Relaxed structures: I41/amd WB(001) on Pn-3m SiC2N4(100)

9 cells of WB(001) on 2 of SiC2N4(100), with [100] along [011]; the film is strained by +0.2% and +0.2% in the plane and +0.0% along its normal. The learned potential PET-MAD placed the film on the substrate, for up to three pairs of terminations. DFT then relaxed up to 6 Å on each side of the interface, with the rest of the substrate held and the rest of the film rigid, and the same atoms of each slab alone.

The interface (54 B, 24 C, 48 N, 12 Si and 54 W atoms), relaxed in r2SCAN+rVV10:
192
Lattice="6.6394 6.6394 0 -6.6394 6.6394 0 0 0 44.8" pbc="T T F"
N -0.395 7.003 6.678
N 6.245 7.003 6.678
C -0.685 1.145 7.499
C -0.685 7.785 7.499
N -0.926 2.079 8.379
N -0.926 8.718 8.379
Si -2.16 2.368 9.344
Si -2.16 9.007 9.344
N -3.487 8.047 9.584
N 3.153 8.047 9.584
N -2.256 3.797 10.21
C -4.54 7.896 10.171
C 2.099 7.896 10.171
N -2.256 10.436 10.21
C -1.523 4.765 10.355
C -1.523 11.404 10.355
N -0.893 5.757 10.536
N 5.746 5.757 10.536
N 1.054 1.085 10.722
N 1.054 7.724 10.722
Si -6.588 6.684 11.607
Si 0.052 6.684 11.607
N -0.966 0.966 12.537
N -5.673 5.674 12.537
N 0.966 5.673 12.537
N -0.966 7.605 12.537
C -1.66 1.66 13.231
C -4.98 4.98 13.231
C 1.66 4.98 13.231
C -1.66 8.299 13.231
N -2.354 2.354 13.925
N -4.286 4.286 13.925
N 2.354 4.286 13.925
N -2.354 8.993 13.925
Si -3.32 3.32 14.891
Si 3.32 3.32 14.891
N 2.354 2.354 15.857
N -2.354 4.286 15.857
N 4.286 4.286 15.857
N 2.354 8.993 15.857
C 1.66 1.66 16.551
C -1.66 4.98 16.551
C 4.98 4.98 16.551
C 1.66 8.299 16.551
N 0.966 0.966 17.244
N -0.966 5.674 17.244
N 5.673 5.673 17.244
N 0.966 7.605 17.244
Si 0 0 18.21
Si 0 6.639 18.21
N -0.966 0.966 19.176
N -5.673 5.674 19.176
N 0.966 5.673 19.176
N -0.966 7.605 19.176
C -1.66 1.66 19.87
C -4.98 4.98 19.87
C 1.66 4.98 19.87
C -1.66 8.299 19.87
N -2.354 2.354 20.564
N -4.286 4.286 20.564
N 2.354 4.286 20.564
N -2.354 8.993 20.564
Si 3.089 9.724 21.461
Si -3.509 9.768 21.509
N 1.978 8.515 21.87
N -4.603 8.628 22.101
C 1.03 7.992 22.417
N -2.667 3.919 22.706
N 3.86 3.947 22.812
C -5.054 7.783 22.843
N 0.062 7.458 22.925
C 4.553 4.905 23.089
N 0.798 10.901 23.329
N 5.221 5.856 23.45
C -2.181 4.682 23.479
N -5.511 6.969 23.606
N 0.929 5.072 23.716
C 1.533 10.177 23.985
Si 0.163 12.288 24.188
C 1.249 4.081 24.303
N -1.687 5.455 24.332
Si -0.134 6.422 24.316
N 2.279 9.47 24.614
N 1.521 3.032 24.931
B 2.359 2.92 26.168
B 0.144 0.715 26.439
B -2.034 2.904 26.4
B 4.55 5.133 26.423
B -4.291 5.15 26.402
B 2.356 7.309 26.423
B -2.082 7.365 26.395
B 0.17 5.119 26.532
B 0.112 9.558 26.453
W 2.343 9.528 26.622
W -2.069 5.132 26.668
W 0.121 7.29 26.704
W 0.133 11.824 26.697
W 0.158 2.919 26.84
W 4.561 7.35 26.832
W -2.06 9.571 26.829
W 2.377 5.171 26.92
W -4.273 7.312 26.852
W 2.334 2.915 28.608
W 0.134 0.692 28.69
W -2.082 2.927 28.67
W -4.282 5.117 28.662
W 0.115 5.139 28.719
W 4.584 5.129 28.689
W -2.071 7.338 28.668
W 2.348 7.36 28.688
W 0.152 9.555 28.697
B 0.119 2.915 29.312
B -2.09 5.129 29.318
B 2.352 5.139 29.327
B -4.282 7.329 29.311
B 0.136 7.351 29.328
B 4.556 7.353 29.318
B -2.065 9.55 29.306
B 2.348 9.56 29.325
B 0.153 11.761 29.321
B -0.972 1.811 30.389
B -3.181 4.026 30.388
B 1.245 4.015 30.372
B -5.395 6.228 30.384
B -0.976 6.242 30.4
B 3.461 6.238 30.392
B -3.187 8.455 30.359
B 1.241 8.451 30.402
B -0.961 10.66 30.397
W 1.251 1.814 31.079
W -0.972 4.018 31.101
W 3.452 4.016 31.078
W -3.188 6.24 31.09
W 1.25 6.236 31.102
W 5.667 6.236 31.103
W 3.461 8.449 31.098
W -0.976 8.452 31.099
W 1.249 10.668 31.103
W -0.969 1.81 32.855
W -3.182 4.024 32.855
W 1.244 4.024 32.855
W -5.396 6.237 32.855
W -0.969 6.237 32.855
W 3.457 6.237 32.855
W -3.182 8.45 32.855
W 1.244 8.45 32.855
W -0.969 10.663 32.855
B 1.242 1.811 33.548
B -0.971 4.024 33.548
B 3.456 4.024 33.548
B -3.184 6.237 33.548
B 1.242 6.237 33.548
B 5.669 6.237 33.548
B -0.971 8.45 33.548
B 3.456 8.45 33.548
B 1.242 10.663 33.548
B 0.135 2.917 34.634
B -2.078 5.13 34.634
B 2.348 5.13 34.634
B -4.291 7.344 34.634
B 0.135 7.344 34.634
B 4.561 7.344 34.634
B -2.078 9.557 34.634
B 2.348 9.557 34.634
B 0.135 11.77 34.634
W 0.138 0.703 35.268
W -2.075 2.916 35.268
W 2.351 2.916 35.268
W -4.289 5.129 35.268
W 0.138 5.129 35.268
W 4.564 5.129 35.268
W -2.075 7.343 35.268
W 2.351 7.343 35.268
W 0.138 9.556 35.268
W 0.134 2.916 37.084
W -2.079 5.129 37.084
W 2.348 5.129 37.084
W -4.292 7.342 37.084
W 0.135 7.342 37.084
W 4.561 7.342 37.084
W -2.079 9.555 37.084
W 2.348 9.555 37.084
W 0.135 11.768 37.084
B 0.134 0.703 37.57
B -2.079 2.916 37.57
B 2.347 2.916 37.57
B -4.292 5.129 37.57
B 0.134 5.129 37.57
B 4.561 5.129 37.57
B -2.079 7.342 37.57
B 2.347 7.342 37.57
B 0.134 9.555 37.57

The strained slab of I41/amd WB(001) alone (54 B and 54 W atoms), relaxed in r2SCAN+rVV10:
108
Lattice="6.6394 6.6394 0 -6.6394 6.6394 0 0 0 25.6" pbc="T T F"
B 0.111 0.182 7.219
B -2.103 2.396 7.219
B 2.324 2.396 7.219
B -4.316 4.609 7.219
B 0.111 4.609 7.219
B 4.537 4.609 7.219
B -2.102 6.822 7.219
B 2.324 6.822 7.219
B 0.111 9.035 7.219
W 0.111 2.396 7.676
W -2.102 4.609 7.676
W 2.324 4.609 7.676
W -4.316 6.822 7.676
W 0.111 6.822 7.676
W 4.537 6.822 7.676
W -2.102 9.035 7.676
W 2.324 9.035 7.676
W 0.111 11.248 7.676
W 0.111 0.182 9.503
W -2.103 2.396 9.503
W 2.324 2.395 9.503
W -4.316 4.609 9.503
W 0.111 4.609 9.503
W 4.537 4.609 9.503
W -2.102 6.822 9.503
W 2.324 6.822 9.503
W 0.111 9.035 9.503
B 0.111 2.396 10.157
B -2.102 4.609 10.157
B 2.324 4.609 10.157
B -4.316 6.822 10.157
B 0.111 6.822 10.157
B 4.537 6.822 10.157
B -2.102 9.035 10.157
B 2.324 9.035 10.157
B 0.111 11.248 10.157
B -0.996 1.289 11.225
B -3.209 3.502 11.225
B 1.217 3.502 11.225
B -5.422 5.715 11.225
B -0.996 5.715 11.225
B 3.43 5.715 11.225
B -3.209 7.928 11.225
B 1.217 7.928 11.225
B -0.996 10.142 11.225
W 1.217 1.289 11.909
W -0.996 3.502 11.909
W 3.43 3.502 11.909
W -3.209 5.715 11.909
W 1.217 5.715 11.909
W 5.643 5.715 11.909
W -0.996 7.928 11.909
W 3.43 7.928 11.909
W 1.217 10.142 11.909
W -0.996 1.289 13.684
W -3.209 3.502 13.684
W 1.217 3.502 13.684
W -5.422 5.715 13.684
W -0.996 5.715 13.684
W 3.431 5.715 13.684
W -3.209 7.929 13.684
W 1.217 7.928 13.684
W -0.996 10.142 13.684
B 1.216 1.289 14.377
B -0.997 3.503 14.377
B 3.429 3.503 14.377
B -3.21 5.716 14.377
B 1.216 5.716 14.377
B 5.642 5.716 14.377
B -0.997 7.929 14.377
B 3.429 7.929 14.377
B 1.216 10.142 14.377
B 0.109 2.396 15.463
B -2.104 4.609 15.463
B 2.322 4.609 15.463
B -4.318 6.822 15.463
B 0.109 6.822 15.463
B 4.535 6.822 15.463
B -2.104 9.035 15.463
B 2.322 9.035 15.463
B 0.109 11.249 15.463
W 0.111 0.182 16.096
W -2.102 2.395 16.096
W 2.324 2.395 16.096
W -4.315 4.608 16.096
W 0.111 4.608 16.096
W 4.537 4.608 16.096
W -2.102 6.821 16.096
W 2.324 6.821 16.096
W 0.111 9.034 16.096
W 0.108 2.394 17.912
W -2.105 4.608 17.912
W 2.321 4.608 17.912
W -4.318 6.821 17.912
W 0.108 6.821 17.912
W 4.534 6.821 17.912
W -2.105 9.034 17.912
W 2.321 9.034 17.912
W 0.108 11.247 17.912
B 0.108 0.181 18.399
B -2.105 2.395 18.399
B 2.321 2.395 18.399
B -4.319 4.608 18.399
B 0.108 4.608 18.399
B 4.534 4.608 18.399
B -2.105 6.821 18.399
B 2.321 6.821 18.399
B 0.108 9.034 18.399
